Relaxed structures: Fm-3m Ir(111) on P-3m1 CaI2(0001)

3 cells of Ir(111) on 1 of CaI2(0001), with [11-2] along [11-20]; the film is strained by −4.7% and −4.7% in the plane and +2.5% along its normal. The learned potential PET-MAD placed the film on the substrate, for up to three pairs of terminations. DFT then relaxed up to 6 Å on each side of the interface, with the rest of the substrate held and the rest of the film rigid, and the same atoms of each slab alone.

The interface (Ca3I6Ir18), relaxed in r2SCAN+rVV10:
27
Lattice="4.4726 0 0 -2.2363 3.8734 0 0 0 46.08" pbc="T T F"
I 2.234 1.289 6.984
Ca 2.233 3.868 8.75
I -0.001 2.583 10.527
I 2.236 1.291 13.991
Ca 0 0 15.77
I 0 2.582 17.549
I 2.234 1.29 20.941
Ca 2.234 3.872 22.707
I -0.004 2.582 24.47
Ir -0.011 0.026 27.85
Ir 2.227 1.316 27.846
Ir -0.01 2.608 27.832
Ir 1.483 0.028 30.089
Ir -0.755 1.319 30.097
Ir 1.482 2.611 30.09
Ir 2.974 0.031 32.344
Ir 0.737 1.321 32.35
Ir -1.499 2.612 32.351
Ir -0.009 0.029 34.623
Ir 2.227 1.32 34.623
Ir -0.009 2.611 34.623
Ir 1.484 0.028 36.873
Ir -0.752 1.319 36.873
Ir 1.484 2.61 36.873
Ir 2.973 0.027 39.105
Ir 0.737 1.318 39.105
Ir -1.5 2.609 39.105

The strained slab of Fm-3m Ir(111) alone (Ir18), relaxed in r2SCAN+rVV10:
18
Lattice="4.4726 0 0 -2.2363 3.8734 0 0 0 25.6" pbc="T T F"
Ir 4.456 0.028 7.161
Ir 2.22 1.319 7.161
Ir -0.017 2.61 7.161
Ir 1.475 0.029 9.405
Ir -0.762 1.321 9.404
Ir 1.475 2.612 9.405
Ir 2.967 0.033 11.664
Ir 0.731 1.324 11.664
Ir -1.505 2.615 11.664
Ir -0.017 0.031 13.937
Ir 2.219 1.322 13.937
Ir -0.017 2.613 13.937
Ir 1.476 0.03 16.187
Ir -0.76 1.321 16.187
Ir 1.476 2.612 16.187
Ir 2.965 0.029 18.419
Ir 0.729 1.321 18.419
Ir -1.508 2.612 18.419
